Relaxed surfaces of InSbSe2 (R-3m)

Miller indices refer to the conventional cell with roughly a = 4.2 Å, c = 21.6 Å. A slab's termination, or an adsorbate's site, needn't be the most stable one. Unless it was free, the lattice is the bulk crystal's, which may come from another functional.

A (0001) slab (4 In, 4 Sb and 8 Se atoms), relaxed in r2SCAN+rVV10:
16
Lattice="4.1818 0 0 0 7.2432 0 0 0 28.415" pbc="T T F"
In 0 7.237 7.219
Se 0 2.329 9.005
Se 2.091 6.107 8.995
Sb 2.091 1.201 10.485
Sb 0 4.862 10.775
Se 2.091 3.685 12.28
Se 0 7.168 12.287
In 0 2.372 14.23
In 2.091 6.078 14.185
Se 2.091 1.283 16.128
Se 0 4.766 16.135
Sb 2.091 3.588 17.64
Sb 0 0.006 17.93
Se 0 2.343 19.42
Se 2.091 6.121 19.41
In 2.091 1.213 21.196

A (0001) slab with Se2 beyond the crystal's formula (4 In, 4 Sb and 10 Se atoms), relaxed in r2SCAN+rVV10:
18
Lattice="4.1818 0 0 0 7.2432 0 0 0 32.1652" pbc="T T F"
Se 0 6.169 7.38
In 2.091 6.433 8.811
Se 2.091 0.989 10.718
Se 0 4.869 10.912
Sb 0 7.123 12.289
Sb 2.091 3.711 12.641
Se 2.091 5.94 14.092
Se 0 2.532 14.224
In 2.091 1.207 16.053
In 0 4.829 16.112
Se 2.091 3.504 17.942
Se 0 0.096 18.073
Sb 0 2.324 19.524
Sb 2.091 6.156 19.876
Se 2.091 1.167 21.253
Se 0 5.047 21.448
In 0 6.846 23.354
Se 2.091 7.11 24.786

A (0001) slab with InSe2 beyond the crystal's formula (2 In, 1 Sb and 4 Se atoms), relaxed in r2SCAN+rVV10:
7
Lattice="4.1818 0 0 -2.0909 3.6216 0 0 0 25.1277" pbc="T T F"
Se 0 0 7.822
In 0 2.414 9.03
Se 2.091 1.207 10.949
Sb 0 0 12.564
Se 0 2.414 14.179
In 2.091 1.207 16.098
Se 0 0 17.305

A (20-25) slab (14 In, 14 Sb and 28 Se atoms), relaxed in r2SCAN+rVV10:
56
Lattice="8.3637 0 0 -2.0909 15.3146 0 0 0 25.9895" pbc="T T F"
Sb 0.052 9.668 7.625
Se 2.063 11.321 7.864
Se 6.348 11.297 7.865
In 4.232 13.808 8.004
In 0.028 13.682 8.077
Se -0.039 0.614 8.525
Se 4.268 0.649 8.563
Sb 6.317 2.419 8.818
Sb 2.191 2.667 8.855
Se 0.089 4.688 9.189
Se 4.14 4.654 9.23
In 2.116 6.96 9.283
In 6.249 7.003 9.265
Se -0.015 9.025 10.188
Se 4.235 9.163 10.207
Sb 6.181 11.034 10.519
Sb 2.141 11.175 10.55
Se 4.181 13.02 10.869
Se 0.09 13.109 10.974
Se 2.086 2.199 11.429
In 2.097 15.245 11.444
In -2.048 15.258 11.395
Se 6.337 2.279 11.452
Sb -0.02 4.338 11.773
Sb 4.199 4.377 11.894
Se 6.277 6.246 12.186
Se 2.129 6.292 12.246
In 4.167 8.364 12.884
In 0.015 8.378 13.105
Se 2.053 10.45 13.743
Se 6.269 10.496 13.804
Sb -0.017 12.365 14.096
Sb 4.201 12.404 14.216
In 2.085 1.497 14.546
Se 6.209 14.463 14.537
In 6.23 1.484 14.594
Se 2.096 14.543 14.56
Se 4.092 3.634 15.015
Se 0.001 3.722 15.121
Sb 2.041 5.567 15.439
Sb 6.364 5.708 15.471
Se -0.054 7.579 15.782
Se 4.197 7.717 15.801
In 6.296 9.739 16.724
In 2.066 9.782 16.706
Se 0.042 12.088 16.759
Se 4.093 12.054 16.8
Sb 1.991 14.075 17.134
Sb 6.229 14.323 17.171
Se 2.005 0.778 17.426
Se 6.312 0.814 17.464
In 4.154 3.06 17.912
In -0.05 2.934 17.985
Se 2.119 5.421 18.125
Se 6.197 5.445 18.124
Sb 4.13 7.074 18.365

A (20-25) slab (22 In, 22 Sb and 44 Se atoms), relaxed in r2SCAN+rVV10:
88
Lattice="8.3637 0 0 -2.0909 15.3146 0 0 0 32.6464" pbc="T T F"
Sb 0.002 9.584 7.581
Se 2 11.236 7.661
Se 6.345 11.233 7.665
In 4.186 13.738 7.84
In -0.01 13.555 7.88
Se 4.234 0.602 8.496
Se 8.275 0.566 8.47
Sb 6.281 2.337 8.879
Sb 2.138 2.579 8.931
Se 0.056 4.598 9.257
Se 4.1 4.554 9.273
In 6.229 6.857 9.335
In 2.102 6.853 9.36
Se 4.195 9.082 10.137
Se -0.057 8.996 10.166
Sb 6.158 10.993 10.407
Sb 2.175 11.051 10.417
Se 4.145 12.98 10.688
Se 0.026 13.059 10.848
In 2.081 15.167 11.325
In 6.271 15.153 11.292
Se 2.061 2.107 11.523
Se 6.291 2.186 11.551
Sb -0.028 4.264 11.867
Sb 4.191 4.283 11.945
Se 2.103 6.209 12.322
Se 6.248 6.167 12.251
In 4.164 8.326 12.896
In 0.016 8.295 13.124
Se 2.036 10.533 13.378
Se 6.305 10.556 13.405
Sb -0.008 12.406 13.726
Sb 4.215 12.531 13.963
Se 2.119 14.532 14.417
Se 6.228 14.514 14.404
In 2.105 1.462 14.644
In 6.264 1.448 14.651
Se 0.025 3.649 15.109
Se 4.142 3.609 15.06
Sb 2.081 5.503 15.546
Sb 6.323 5.603 15.594
Se -0.025 7.588 16.034
Se 4.209 7.609 16.06
In 2.094 9.796 16.305
In 6.27 9.801 16.341
Se 0.025 12.009 16.612
Se 4.155 11.988 16.586
Sb 2.041 13.994 17.052
Sb 6.282 14.094 17.1
Se 2.066 0.633 17.538
Se 6.312 0.673 17.587
In -0.014 2.82 18.002
In 4.19 2.835 17.995
Se 2.135 5.083 18.242
Se 6.244 5.064 18.23
Sb 4.148 7.066 18.683
Sb 0.008 7.191 18.92
Se 2.059 9.041 19.242
Se 6.327 9.064 19.269
In -0.016 11.302 19.522
In 4.2 11.27 19.75
Se 6.261 13.388 20.324
Se 2.116 13.429 20.395
Sb 6.264 -0.001 20.701
Sb 2.119 0.019 20.78
Se 4.163 2.096 21.095
Se 0.03 2.175 21.124
In 6.283 4.43 21.322
In 2.093 4.444 21.354
Se -0.026 6.538 21.798
Se 4.218 6.616 21.959
Sb 6.189 8.545 22.23
Sb 2.205 8.603 22.24
Se 4.168 10.515 22.51
Se 0.057 10.601 22.48
In 2.135 12.74 23.311
In 6.262 12.743 23.287
Se -0.056 14.999 23.389
Se 4.264 15.042 23.373
Sb -0.047 1.703 23.715
Sb 4.174 1.945 23.768
Se 6.221 3.681 24.15
Se 2.179 3.716 24.176
In 4.178 5.858 24.806
In 0.01 6.042 24.766
Se 2.018 8.364 24.981
Se 6.364 8.361 24.985
Sb -0.002 10.012 25.065

A (21-34) slab (12 In, 12 Sb and 24 Se atoms), relaxed in r2SCAN+rVV10:
48
Lattice="7.4401 0 0 2.3505 10.8116 0 0 0 28.9731" pbc="T T F"
In 8.405 10.518 7.108
Se 4.496 2.509 7.276
Se 2.295 7.873 7.343
Sb 3.47 5.061 7.448
In 7.187 3.495 8.179
Se 1.075 0.72 8.462
Se 5.653 6.146 8.472
Sb 4.357 8.988 8.52
Sb 3.628 1.796 9.671
Se 2.363 4.654 9.819
In 8.349 7.355 9.785
Se 7.151 10.167 9.809
Se 5.891 3.053 10.914
Se 3.561 8.437 11.03
In 7.329 0.349 11.146
Sb 4.751 5.511 11.095
In 1.019 3.748 12.491
Se 2.598 1.068 12.623
Se 7.171 6.444 12.644
Sb 6.056 9.383 12.559
Se 3.652 4.785 13.72
In 2.325 7.571 13.729
Sb 4.808 2.221 13.892
Se 8.38 10.254 13.945
Se 4.937 8.687 15.028
Sb 6.158 5.909 15.081
In 1.201 0.558 15.244
Se 7.314 3.345 15.253
Se 3.795 1.686 16.329
Se 8.368 7.062 16.35
Sb 7.26 9.558 16.414
In 2.506 4.381 16.482
In 3.637 7.781 17.827
Sb 6.215 2.618 17.878
Se 2.315 10.504 17.943
Se 5.075 5.077 18.059
In 2.617 0.775 19.188
Se 1.163 3.476 19.154
Se 6.165 8.775 19.164
Sb 7.337 6.334 19.302
Se 5.313 1.984 20.502
Se 2.45 7.41 20.511
Sb 8.959 9.953 20.453
In 3.779 4.635 20.795
Sb 7.496 3.068 21.525
Se 1.231 0.257 21.63
Se 6.47 5.62 21.697
In 4.911 8.423 21.865

A (2 0 -2 11) slab (16 In, 16 Sb and 32 Se atoms), relaxed in r2SCAN+rVV10:
64
Lattice="8.3637 0 0 -2.0909 19.3505 0 0 0 24.8769" pbc="T T F"
In 0.04 0.424 7.62
Se -0.124 17.591 7.94
Se 4.27 17.566 7.939
Sb 2.075 15.1 8.033
Sb 6.217 15.651 7.972
In 2.079 11.091 8.051
Se 0.075 13.355 8.118
In 6.277 10.91 8.157
Se 4.106 13.413 8.158
Se -0.106 8.591 8.729
Se 4.295 8.556 8.656
In 2.129 2.444 9.052
Sb 2.078 6.329 9.244
Sb 6.279 6.782 9.159
Se 0.115 4.505 9.409
Se 4.062 4.511 9.432
In 6.28 2.509 9.957
Se 4.183 0.34 10.437
Se -0.022 0.377 10.605
Se 6.282 15.619 10.604
Se 2.047 15.656 10.64
Sb 0.045 17.77 10.557
Sb 4.159 17.83 10.572
Se 2.107 11.131 11.026
In -0.027 13.408 11.018
Se 6.235 11.201 11.087
In 4.19 13.431 11.072
Sb 4.165 9.28 11.279
Sb 0.024 9.216 11.377
Se 2.069 7.162 11.779
Se 6.297 7.169 11.803
In 0.029 4.946 12.418
In 4.153 4.995 12.459
Se 2.113 2.779 13.098
Se 6.249 2.772 13.074
Sb 4.157 0.725 13.5
Sb 0.017 0.661 13.598
In 6.265 15.86 13.805
Se 4.219 18.091 13.79
In 2.118 15.883 13.859
Se -0.016 18.161 13.851
Se 0.044 13.635 14.236
Se 4.204 9.564 14.272
Sb 2.046 11.522 14.32
Sb 6.296 11.462 14.305
Se 4.173 13.673 14.272
Se -0.001 9.601 14.44
In 6.266 7.432 14.92
Se 0.12 5.43 15.445
Se 4.066 5.436 15.468
Sb 2.104 3.612 15.633
Sb 6.266 3.159 15.718
In 2.052 7.497 15.825
Se 4.288 1.35 16.148
Se -0.113 1.385 16.221
Se 6.348 15.878 16.719
In 4.178 18.381 16.72
Sb 0.016 14.192 16.844
Se 2.016 15.937 16.759
In 0.012 18.2 16.826
Se 2.214 11.701 16.936
Se 6.185 11.726 16.938
Sb 4.238 13.641 16.904
In 4.142 9.517 17.257

A (2 0 -2 11) slab (24 In, 24 Sb and 48 Se atoms), relaxed in r2SCAN+rVV10:
96
Lattice="8.3637 0 0 -2.0909 19.3505 0 0 0 30.1454" pbc="T T F"
In 0.053 0.349 7.36
Se -0.113 17.502 7.714
Se 4.305 17.495 7.709
Sb 6.271 15.613 7.882
Sb 2.102 15.038 7.965
Se 0.093 13.326 8.076
Se 4.103 13.321 8.105
In 2.093 11.09 8.347
In 6.268 10.948 8.424
In 2.085 2.526 8.959
Se -0.098 8.713 8.978
Se 4.269 8.72 8.984
Sb 6.27 6.933 9.287
Sb 2.077 6.454 9.378
Se 0.113 4.635 9.513
Se 4.042 4.623 9.52
In 6.269 2.572 9.817
Se 4.172 0.382 10.188
Se 0.013 0.411 10.34
Sb 0.036 17.82 10.373
Sb 4.161 17.835 10.353
Se 6.273 15.694 10.544
Se 2.083 15.692 10.591
In -0.028 13.466 10.988
In 4.203 13.484 11.028
Se 2.099 11.243 11.417
Se 6.258 11.261 11.433
Sb -0.013 9.277 11.707
Sb 4.19 9.31 11.699
Se 2.073 7.165 12.016
Se 6.281 7.175 11.991
In 0.003 4.918 12.42
In 4.171 4.94 12.427
Se 2.103 2.777 12.907
Se 6.25 2.77 12.852
Sb 4.178 0.785 13.158
Sb 0.007 0.704 13.273
Se -0.033 18.089 13.479
Se 4.204 18.082 13.469
In 2.1 15.907 13.716
In 6.261 15.909 13.688
Se 0.04 13.672 14.128
Se 4.138 13.665 14.207
Sb 2.1 11.697 14.426
Sb 6.261 11.633 14.506
Se -0.034 9.627 14.642
Se 4.209 9.642 14.642
In 2.084 7.423 15.076
In 6.28 7.488 15.069
Se 0.034 5.284 15.503
Se 4.154 5.27 15.503
Sb 2.102 3.278 15.64
Sb 6.263 3.215 15.72
Se 4.226 1.246 15.939
Se -0.04 1.239 16.017
In 4.173 18.355 16.429
In 0.012 18.353 16.457
Se 2.069 16.18 16.676
Se 6.305 16.173 16.667
Sb -0.007 14.208 16.872
Sb 4.185 14.127 16.988
Se 6.261 12.135 17.238
Se 2.113 12.142 17.293
In -0.003 9.993 17.725
In 4.192 9.971 17.719
Se 6.291 7.747 18.13
Se 2.082 7.737 18.154
Sb 0.013 5.635 18.439
Sb 4.174 5.602 18.447
Se 2.106 3.651 18.713
Se 6.265 3.668 18.728
In 4.161 1.428 19.118
In 0.028 1.445 19.158
Se 0 18.568 19.601
Se 4.19 18.57 19.554
Se -0.013 14.501 19.806
Sb 2.111 16.427 19.793
Sb 6.237 16.442 19.773
Se 4.192 14.529 19.957
In 2.094 12.34 20.328
Se -0.113 10.277 20.633
Se 4.321 10.288 20.626
Sb 6.286 8.458 20.768
Sb 2.094 7.978 20.858
Se 0.098 6.199 21.167
Se 4.095 6.192 21.161
In 6.278 12.386 21.187
In 2.095 3.964 21.722
In 6.271 3.822 21.798
Se 4.261 1.591 22.041
Se -0.093 1.586 22.07
Sb 4.171 19.224 22.181
Sb 0.002 18.649 22.264
Se 1.967 16.767 22.437
Se 6.386 16.76 22.431
In -0.053 14.563 22.785

A (20-25) slab (14 In, 14 Sb and 28 Se atoms), relaxed in r2SCAN+rVV10:
56
Lattice="8.3637 0 0 -2.0909 15.3146 0 0 0 25.9895" pbc="T T F"
In 6.247 15.222 7.465
Se 1.949 1.982 7.839
Se 6.341 2.133 7.934
Sb 0.045 3.8 8.064
Sb 4.316 4.247 8.162
Se 6.2 6.146 8.494
Se 2.178 6.229 8.507
In 0.055 8.543 8.662
In 4.205 8.495 8.776
Se 2.026 10.661 9.279
Se 6.333 10.771 9.349
Sb 0.063 12.474 9.625
Sb 4.347 12.813 9.628
Se 2.18 14.743 10.135
Se 6.221 14.683 10.334
In 2.135 1.466 10.643
Se 4.121 3.729 10.706
Se 0.065 3.796 10.724
In 6.286 1.514 10.789
Sb 2.07 5.774 11.074
Sb 6.3 5.862 11.167
Se -0.049 7.695 11.569
Se 4.255 7.726 11.682
In 2.104 9.811 12.112
In 6.268 9.85 12.151
Se 4.115 12.089 12.194
Se 0.085 12.111 12.291
Sb 2.095 13.996 12.736
Sb 6.268 13.972 13.254
Se 2.006 0.542 13.698
Se 6.339 0.565 13.796
In 4.187 2.803 13.839
In -0.013 2.842 13.877
Se 6.2 4.928 14.308
Se 2.14 4.958 14.421
Sb 4.154 6.791 14.822
Sb 0.021 6.879 14.916
In 4.169 11.139 15.2
Se 2.026 8.858 15.266
Se 6.333 8.924 15.283
In -0.044 11.187 15.346
Se 2.143 13.285 15.655
Se 6.183 13.224 15.854
Sb 2.028 0.179 16.364
Sb 4.017 15.155 16.362
Se 4.122 1.882 16.641
Se 0.064 1.992 16.711
In 6.249 4.158 17.214
In 2.036 4.11 17.328
Se -0.087 6.424 17.482
Se 4.255 6.507 17.495
Sb 6.138 8.406 17.827
Sb 2.046 8.853 17.925
Se 4.114 10.52 18.055
Se 0.142 10.671 18.151
In 2.117 12.746 18.524

A (20-25) slab (22 In, 22 Sb and 44 Se atoms), relaxed in r2SCAN+rVV10:
88
Lattice="8.3637 0 0 -2.0909 15.3146 0 0 0 32.6464" pbc="T T F"
In 6.207 15.094 7.281
Se 1.921 1.86 7.606
Se 6.34 1.948 7.683
Sb 0.005 3.61 7.992
Sb 4.238 4.082 8.146
Se 6.172 5.942 8.454
Se 2.172 5.992 8.462
In 0.033 8.345 8.626
In 4.194 8.297 8.693
Se 2.022 10.477 9.273
Se 6.335 10.537 9.315
Sb 0.046 12.269 9.714
Sb 4.282 12.517 9.737
Se 2.156 14.482 10.191
Se 6.229 14.467 10.22
In 2.121 1.284 10.414
In 6.264 1.336 10.516
Se 0.033 3.534 10.747
Se 4.141 3.524 10.733
Sb 2.059 5.59 11.072
Sb 6.283 5.661 11.137
Se -0.032 7.521 11.504
Se 4.221 7.56 11.601
In 2.104 9.67 12.072
In 6.275 9.684 12.097
Se 0.037 12 12.404
Se 4.171 11.972 12.35
Sb 2.082 13.986 12.82
Sb 6.289 14.058 13.042
Se 2.06 0.632 13.415
Se 6.319 0.632 13.487
In 0.001 2.849 13.79
In 4.196 2.85 13.845
Se 2.115 5.04 14.301
Se 6.247 5.02 14.253
Sb 4.171 6.911 14.723
Sb 0.028 6.987 14.771
Se 2.062 9.004 15.217
Se 6.299 9.03 15.231
In 4.181 11.252 15.429
In 0.001 11.235 15.463
Se 2.113 13.433 15.945
Se 6.243 13.395 15.931
Sb 6.237 0.043 16.318
Sb 2.127 0.15 16.328
Se 0.029 2.113 16.716
Se 4.159 2.075 16.701
In 2.092 4.256 17.217
In 6.272 4.273 17.184
Se -0.026 6.478 17.416
Se 4.211 6.504 17.429
Sb 6.245 8.521 17.875
Sb 2.102 8.597 17.923
Se 4.158 10.468 18.345
Se 0.026 10.488 18.393
In 2.077 12.657 18.802
In 6.272 12.659 18.856
Se -0.046 14.876 19.159
Se 4.213 14.876 19.232
Sb -0.017 1.45 19.604
Sb 4.191 1.522 19.826
Se 6.235 3.508 20.242
Se 2.102 3.536 20.296
In -0.003 5.824 20.549
In 4.169 5.838 20.575
Se 2.051 7.948 21.045
Se 6.305 7.987 21.143
Sb -0.011 9.847 21.509
Sb 4.214 9.918 21.575
Se 2.132 11.983 21.914
Se 6.24 11.973 21.9
In 0.009 14.172 22.131
In 4.152 14.224 22.232
Se 0.044 1.041 22.427
Se 4.116 1.026 22.455
Sb 1.991 2.991 22.91
Sb 6.226 3.239 22.932
Se -0.062 4.971 23.331
Se 4.251 5.031 23.374
In 2.079 7.211 23.954
In 6.239 7.163 24.021
Se 4.101 9.516 24.184
Se 0.101 9.566 24.192
Sb 2.035 11.426 24.5
Sb 6.267 11.898 24.655
Se -0.067 13.56 24.964
Se 4.352 13.648 25.041
In 0.065 0.414 25.366

A (11-29) slab (14 In, 14 Sb and 28 Se atoms), relaxed in r2SCAN+rVV10:
56
Lattice="9.5043 0 0 1.84 14.369 0 0 0 25.2661" pbc="T T F"
Se 6.239 5.423 7.731
Sb 9.857 13.476 7.737
Se 7.23 12.989 7.753
In 3.367 4.561 7.858
In 4.036 12.123 7.954
Se 9.779 3.621 8.395
Se 10.74 11.122 8.415
Sb 7.237 3.105 8.671
Sb 7.853 9.934 8.776
In 1.196 1.026 9.124
Se 5.158 9.353 9.073
Se 4.035 1.895 9.331
In 2.249 8.131 9.344
Se 8.763 7.559 9.706
Se 7.875 0.306 10.085
Sb 6.088 6.443 10.147
Sb 6.932 13.842 10.242
Se 3.356 5.628 10.614
Se 4.239 12.799 10.8
In 9.921 4.87 11.012
Se 7.921 11.091 11.147
Se 6.956 4.001 11.185
In 10.848 12.052 11.244
Sb 5.036 10.3 11.623
Sb 3.902 3.028 11.776
Se 2.428 9.327 12.046
Se 1.325 2.245 12.076
In 8.961 8.513 12.397
In 7.896 1.499 12.869
Se 4.925 0.685 13.22
Se 6.028 7.767 13.19
Sb 3.451 6.984 13.49
Sb 4.156 14.081 13.644
In 7.849 12.329 14.022
Se 9.901 6.01 14.081
Se 10.776 13.29 14.119
In 6.937 5.142 14.254
Se 4.954 11.581 14.466
Se 3.997 4.383 14.652
Sb 2.261 10.539 15.024
Sb 1.265 3.569 15.12
Se 8.982 9.706 15.181
Se 8.095 2.452 15.56
In 5.104 1.881 15.922
Se 3.318 8.117 15.935
In 6.157 8.986 16.142
Se 2.195 0.659 16.193
Sb 9.004 0.078 16.49
Sb 9.621 6.907 16.595
Se 7.079 6.39 16.871
Se 7.957 13.259 16.851
In 5.157 12.258 17.312
In 3.986 5.451 17.408
Se 1.114 4.589 17.535
Sb 8.84 10.905 17.529
Se 1.963 11.391 17.513

A (11-29) slab (22 In, 22 Sb and 44 Se atoms), relaxed in r2SCAN+rVV10:
88
Lattice="9.5043 0 0 1.84 14.369 0 0 0 31.5096" pbc="T T F"
Se 6.292 5.389 7.516
In 3.447 4.515 7.691
Se 7.305 13.013 7.71
Sb 9.86 13.547 7.807
In 4.044 12.255 7.999
Se 9.808 3.609 8.274
Se 10.775 11.208 8.44
Sb 7.259 3.158 8.518
Sb 7.865 10.042 8.853
Se 5.183 9.461 9.053
In 1.215 1.085 9.208
In 2.23 8.194 9.232
Se 4.066 1.923 9.258
Se 8.777 7.632 9.674
Sb 6.101 6.501 9.988
Se 7.835 0.354 10.193
Sb 6.958 13.905 10.271
Se 3.36 5.658 10.416
In 9.963 4.897 10.868
Se 4.215 12.807 10.872
Se 6.957 4.095 11.023
Se 7.891 11.177 11.265
In 10.832 12.062 11.288
Sb 5.061 10.349 11.637
Sb 4.018 3.04 11.706
Se 2.421 9.282 11.986
Se 1.436 2.286 12.104
In 8.969 8.533 12.456
In 7.948 1.654 12.909
Se 6.015 7.558 12.854
Se 5.059 0.704 13.025
Sb 3.388 6.91 13.19
Sb 4.188 14.144 13.59
Se 9.928 6.008 13.943
In 7.05 5.074 14.116
Se 10.865 13.493 14.076
In 7.962 12.387 14.192
Se 5.059 11.605 14.517
Se 4.071 4.363 14.627
Sb 2.296 10.613 14.914
Sb 1.465 3.624 15.07
Se 9.04 9.816 15.366
In 6.178 8.896 15.593
Se 3.216 8.16 15.702
Se 8.121 2.559 15.808
In 5.16 1.822 15.917
Se 2.297 0.902 16.143
Sb 9.872 7.095 16.439
Sb 9.041 0.106 16.596
Se 7.267 6.356 16.883
Se 8.118 13.483 16.993
In 5.215 12.701 17.318
In 4.287 5.645 17.393
Se 2.312 11.595 17.433
Se 1.409 4.711 17.566
Sb 8.99 10.943 17.92
Sb 7.949 3.809 18.32
Se 6.278 10.015 18.485
In 3.389 9.065 18.6
Se 5.322 3.161 18.656
In 2.369 2.186 19.054
Se 9.901 8.432 19.406
Se 8.916 1.437 19.523
Sb 7.32 7.679 19.803
Sb 6.277 0.37 19.873
In 2.345 13.026 20.221
Se 5.286 13.91 20.245
Se 4.38 6.624 20.487
In 1.375 5.822 20.641
Se 8.962 12.28 20.637
Se 7.978 5.061 21.094
Sb 6.219 11.183 21.239
Se 3.503 10.365 21.317
Sb 5.236 4.218 21.522
Se 2.56 3.086 21.835
In 9.107 2.525 22.278
Se 7.271 8.796 22.252
In 10.122 9.634 22.302
Se 6.155 1.258 22.457
Sb 3.472 0.677 22.656
Sb 4.078 7.561 22.991
Se 2.402 13.88 23.07
Se 1.529 7.11 23.235
In 9.133 12.833 23.51
Sb 3.317 11.54 23.702
In 7.89 6.203 23.819
Se 5.872 12.075 23.8
Se 5.045 5.329 23.994

A (2 1 -3 10) slab (9 In, 9 Sb and 18 Se atoms), relaxed in r2SCAN+rVV10:
36
Lattice="8.5348 0 0 -2.049 10.8727 0 0 0 24.551" pbc="T T F"
Se 4.267 0.639 7.397
In 6.534 2.472 7.725
Sb 2.5 2.589 7.861
Se 4.317 4.469 8.252
Se 0.237 4.889 8.403
In 6.494 6.816 8.635
Sb 1.939 6.74 9.063
In 8.481 0.09 9.257
Se 0.215 8.769 9.305
Se 4.298 8.978 9.573
Sb 2.288 10.719 9.943
Se 2.186 1.991 10.439
Se 6.339 1.929 10.672
Sb 4.367 4.032 11.032
In -0.026 3.958 11.135
Se 6.269 6.054 11.519
Se 2.226 6.029 11.667
In 0 8.042 12.276
Sb 4.267 8.042 12.276
Se 6.309 10.055 12.884
Se 2.266 10.03 13.032
In 2.075 1.254 13.416
Sb 6.217 1.18 13.519
Se 4.245 3.283 13.879
Se -0.137 3.22 14.112
Sb 6.246 5.365 14.608
Se 4.237 7.106 14.978
Se -0.215 7.315 15.246
In 2.103 5.121 15.294
Sb 6.596 9.344 15.488
In 2.041 9.268 15.916
Se 1.812 0.322 16.148
Se 6.267 0.742 16.299
Sb -0.451 2.623 16.69
In 4.05 2.739 16.826
Se 6.316 4.573 17.154

A (21-37) slab (18 In, 18 Sb and 36 Se atoms), relaxed in r2SCAN+rVV10 with the first 26 atoms held:
72
Lattice="9.5043 0 0 -3.3757 17.9935 0 0 0 25.5582" pbc="T T F"
In 2.144 7.366 10.909
In 5.209 16.363 10.909
Se 5.066 6.542 11.269
Se -1.374 15.539 11.269
Sb 7.816 5.595 11.533
Sb 1.376 14.592 11.533
Se 1.063 4.648 11.796
Se 4.127 13.645 11.796
In 3.984 3.824 12.156
In 7.049 12.821 12.156
Se 6.906 3 12.515
Se 0.466 11.996 12.515
Sb 0.152 2.053 12.779
Sb 3.216 11.049 12.779
Se 2.903 1.106 13.043
Se 5.967 10.103 13.043
In 5.824 0.282 13.402
In -0.616 9.278 13.402
Se 2.306 8.454 13.762
Se 5.37 17.451 13.762
Sb 5.056 7.507 14.026
Sb -1.384 16.504 14.026
Se 7.807 6.56 14.289
Se 1.367 15.557 14.289
In 1.224 5.736 14.649
In 4.289 14.733 14.649
In 9.344 0.191 7.346
Se -0.792 17.432 7.577
Se 6.031 8.265 7.651
Sb -1.002 7.328 7.983
Sb 2.488 16.196 8.031
In 4.865 5.563 8.241
Se 5.029 15.421 8.164
Se 2.016 6.327 8.304
In -1.463 14.695 8.353
Se 1.448 13.884 8.73
Se 7.904 4.855 8.762
Sb 1.23 3.978 9.121
Sb 4.275 12.636 9.26
Se 3.79 2.827 9.419
Se 6.833 11.787 9.412
In 6.741 2.056 9.63
In 0.336 11.043 9.711
Se 3.256 10.113 9.936
Sb 2.815 0.274 10.029
Sb 5.921 9.201 10.132
Se 0.118 1.088 10.177
Se 2.319 17.261 10.449
Se -0.753 8.278 10.471
Se 4.122 4.824 15.087
Se -2.326 13.834 15.109
Sb 6.952 3.901 15.426
Se 3.251 12.014 15.381
Sb 0.554 12.828 15.529
Se 0.112 2.989 15.622
In 3.033 2.06 15.847
In 6.132 11.046 15.928
Se 6.04 1.316 16.146
Se -0.421 10.275 16.139
Sb 8.598 0.466 16.298
Sb 2.138 9.124 16.438
Se 4.969 8.247 16.796
Se -1.455 17.211 16.828
In 1.456 16.401 17.205
Se 1.352 6.775 17.254
In 8.008 7.539 17.318
Se 4.468 15.675 17.394
Sb -2.495 14.899 17.527
Sb 4.371 5.774 17.575
Se 6.842 4.837 17.907
Se 0.785 13.663 17.981
In 3.529 12.911 18.212

A (20-25) slab (7 In, 7 Sb and 14 Se atoms), relaxed in r2SCAN+rVV10 with the first 10 atoms held:
28
Lattice="4.1818 0 0 -2.0909 15.3146 0 0 0 25.6191" pbc="T T F"
Se 0 3.626 10.869
Sb 2.091 5.613 11.331
Se 0 7.599 11.792
In 2.091 9.798 12.163
Se 0 11.997 12.533
Sb 2.091 13.984 12.995
Se 2.091 0.656 13.456
In 0 2.855 13.827
Se 2.091 5.054 14.197
Sb 0 7.04 14.659
In 0 0.026 7.215
Se 2.091 2.077 7.724
Sb 0 4.13 8.218
Se 2.091 6.046 8.546
In 0 8.414 8.866
Se 2.091 10.561 9.39
Sb 0 12.505 9.713
Se 2.091 14.538 10.053
In 2.091 1.337 10.476
Se 2.091 9.084 15.148
In 0 11.361 15.395
Se 2.091 13.411 15.64
Sb 2.091 0.265 16.167
Se 0 2.067 16.576
In 2.091 4.496 17.219
Se 0 6.592 17.339
Sb 2.091 8.81 17.809
Se 0 10.612 18.058

A (21-37) slab (9 In, 9 Sb and 18 Se atoms), relaxed in r2SCAN+rVV10 with the first 12 atoms held:
36
Lattice="9.5043 0 0 -3.0643 8.9967 0 0 0 25.1987" pbc="T T F"
In -1.224 8.652 10.909
Se 1.678 2.686 11.269
Sb 1.688 5.595 11.533
Se 1.697 8.504 11.796
In 4.6 2.539 12.156
Se 4.438 5.57 12.515
Sb 4.448 8.479 12.779
Se 7.522 2.391 13.043
In 7.36 5.423 13.402
Se -2.306 8.454 13.762
Sb 0.768 2.366 14.026
Se 0.777 5.275 14.289
In 6.366 8.918 7.228
Se -0.253 2.756 7.564
Sb -0.193 6.141 7.984
Se -0.225 8.8 8.162
In 2.557 2.915 8.344
Se 2.324 5.893 8.698
Sb 2.578 8.975 9.173
Se 5.647 2.645 9.369
In 5.357 5.766 9.665
Sb 8.398 2.675 10.022
Se 5.339 8.758 10.02
Se -1.169 5.61 10.414
In 0.734 8.29 14.616
Se 3.599 2.32 15.049
Sb 3.652 5.42 15.412
Se 3.521 8.143 15.446
In 6.582 2.281 15.88
Se 6.354 5.284 16.114
Sb 6.672 8.11 16.414
Se 0.123 2.048 16.786
Se -0.349 8.087 17.186
In -0.195 5.164 17.261
Sb 2.669 2.356 17.538
Se 2.739 4.975 17.888
